Relaxed structures: F-43m AlAs(100) on F-43m ZnSe(100)

2 cells of AlAs(100) on 2 of ZnSe(100), with [001] along [001]; the film is strained by −0.4% and −0.4% in the plane and +0.4% along its normal. The learned potential PET-MAD placed the film on the substrate, for up to three pairs of terminations. DFT then relaxed up to 6 Å on each side of the interface, with the rest of the substrate held and the rest of the film rigid, and the same atoms of each slab alone.

The interface (14 Al, 14 As, 14 Se and 14 Zn atoms), relaxed in r2SCAN+rVV10:
56
Lattice="3.9914 3.9914 0 -3.9914 3.9914 0 0 0 50.4" pbc="T T F"
Zn 1.99 2.002 6.678
Se -0.246 1.996 6.802
Se 0.238 5.988 6.797
Zn -0.005 3.993 8.265
Zn 3.988 3.991 8.264
Se -2 4.002 9.694
Se 1.991 3.98 9.693
Zn -1.996 1.996 11.105
Zn 1.996 1.996 11.105
Se 0 1.996 12.516
Se 0 5.987 12.516
Zn 0 0 13.927
Zn 0 3.991 13.927
Se -1.996 3.991 15.339
Se 1.996 3.991 15.339
Zn -1.996 1.996 16.75
Zn 1.996 1.996 16.75
Se 0 1.996 18.161
Se 0 5.987 18.161
Zn -3.989 3.991 19.573
Zn 0.003 3.991 19.56
Se -1.983 3.99 20.971
Se 1.989 3.99 20.971
Zn -1.992 1.994 22.379
Zn -1.991 5.985 22.379
Se 0.005 1.97 23.785
Se 0.004 6.006 23.785
Al -3.986 3.988 25.252
Zn 0.005 3.988 25.304
As -2 3.986 26.599
As 2.01 3.986 26.599
Al -1.99 1.99 28.017
Al -1.99 5.982 28.017
As 0.005 1.998 29.436
As 0.006 5.971 29.437
Al 0.006 3.984 30.863
Al 0.006 7.976 30.852
As -1.99 3.984 32.277
As 2.001 3.984 32.277
Al -1.99 5.98 33.7
Al 2.001 5.98 33.7
As 0.006 1.988 35.122
As 0.005 5.98 35.122
Al 0.006 3.984 36.545
Al 0.006 7.976 36.545
As -1.99 3.984 37.967
As 2.001 3.984 37.967
Al -1.99 5.98 39.39
Al 2.001 5.98 39.39
As 0.02 1.989 40.804
As -0.009 5.98 40.807
Al -3.981 3.987 42.259
Al 0.012 3.983 42.261
Al -1.981 5.978 43.593
As -1.985 3.691 43.737
As 2.007 4.274 43.74

The strained slab of F-43m AlAs(100) alone (14 Al and 14 As atoms), relaxed in r2SCAN+rVV10:
28
Lattice="3.9914 3.9914 0 -3.9914 3.9914 0 0 0 30.24" pbc="T T F"
As -1.698 3.982 6.486
As 1.714 3.983 6.487
Al -3.983 3.984 6.557
Al -1.988 5.978 7.985
Al 2.002 5.979 7.986
As 0.007 1.975 9.434
As 0.007 5.987 9.435
Al 0.007 3.981 10.848
Al 0.007 7.972 10.86
As -1.989 3.978 12.274
As 2.003 3.978 12.274
Al -1.989 5.973 13.696
Al 2.002 5.973 13.696
As 0.007 1.982 15.119
As 0.007 5.973 15.119
Al 0.007 3.978 16.541
Al 0.007 7.969 16.541
As -1.989 3.978 17.964
As 2.003 3.978 17.964
Al -1.989 5.973 19.386
Al 2.002 5.973 19.386
As 0.021 1.983 20.801
As -0.007 5.974 20.803
Al -3.979 3.98 22.255
Al 0.014 3.976 22.257
Al -1.98 5.971 23.589
As -1.984 3.685 23.733
As 2.009 4.268 23.737

The interface (14 Al, 14 As, 14 Se and 14 Zn atoms), relaxed in r2SCAN+rVV10:
56
Lattice="3.9914 3.9914 0 -3.9914 3.9914 0 0 0 53.76" pbc="T T F"
Se -0.01 1.993 6.808
Zn -0.003 0.492 8.534
Zn 0 3.499 8.531
Se -1.997 3.993 9.852
Se 1.991 3.994 9.855
Zn -1.974 5.989 11.282
Zn 1.976 5.99 11.283
Se 0 1.996 12.688
Se 0 5.987 12.688
Zn 0 0 14.099
Zn 0 3.991 14.099
Se -1.996 3.991 15.511
Se 1.996 3.991 15.511
Zn -1.996 1.996 16.922
Zn 1.996 1.996 16.922
Se 0 1.996 18.333
Se 0 5.987 18.333
Zn 0 0 19.744
Zn 0 3.991 19.744
Se 1.996 3.991 21.148
Se -1.995 3.991 21.152
Zn -1.993 1.993 22.556
Zn -1.993 5.989 22.556
Se 0.003 1.995 23.965
Se 0.003 5.986 23.965
Zn 0.08 3.991 25.378
Zn 3.921 3.99 25.378
Se -1.991 3.989 26.811
As 2 3.989 26.798
Al 2.001 2.035 28.215
Al 2.001 5.943 28.215
As 0.006 1.992 29.631
As 0.005 5.983 29.631
Al 0.01 3.987 31.051
Al 0.001 7.978 31.051
As -1.991 3.984 32.467
As 2.001 3.984 32.475
Al -1.991 5.98 33.891
Al 2 5.98 33.891
As 0.004 1.988 35.313
As 0.004 5.98 35.313
Al 0.005 3.984 36.736
Al 0.005 7.975 36.736
As -1.991 3.984 38.158
As 2 3.984 38.158
Al -1.991 5.98 39.581
Al 2 5.98 39.581
As 0.004 1.988 41.003
As 0.004 5.98 41.003
Al 0.01 4.007 42.416
Al 0.012 7.953 42.421
As 2.002 3.987 43.847
As -1.981 3.982 43.855
Al -1.461 1.986 45.176
Al 1.495 1.992 45.172
As 0.019 1.964 46.969

The strained slab of F-43m AlAs(100) alone (14 Al and 14 As atoms), relaxed in r2SCAN+rVV10:
28
Lattice="3.9914 3.9914 0 -3.9914 3.9914 0 0 0 33.6" pbc="T T F"
As 1.972 3.984 6.562
Al 1.999 2.518 8.34
Al 1.999 5.449 8.341
As 0.004 1.983 9.674
As 0.003 5.98 9.673
Al -3.965 3.981 11.117
Al -0.02 3.982 11.112
As -1.991 3.979 12.548
As 1.998 3.979 12.525
Al -1.991 5.974 13.954
Al 2 5.974 13.954
As 0.005 1.983 15.377
As 0.005 5.974 15.377
Al 0.005 3.978 16.799
Al 0.005 7.97 16.799
As -1.991 3.978 18.222
As 2.001 3.978 18.222
Al -1.991 5.974 19.644
Al 2 5.974 19.644
As 0.005 1.983 21.067
As 0.005 5.974 21.067
Al 0.01 4.002 22.479
Al 0.012 7.947 22.485
As -1.981 3.977 23.919
As 2.002 3.981 23.911
Al -1.46 1.98 25.239
Al 1.495 1.986 25.235
As 0.019 1.958 27.032
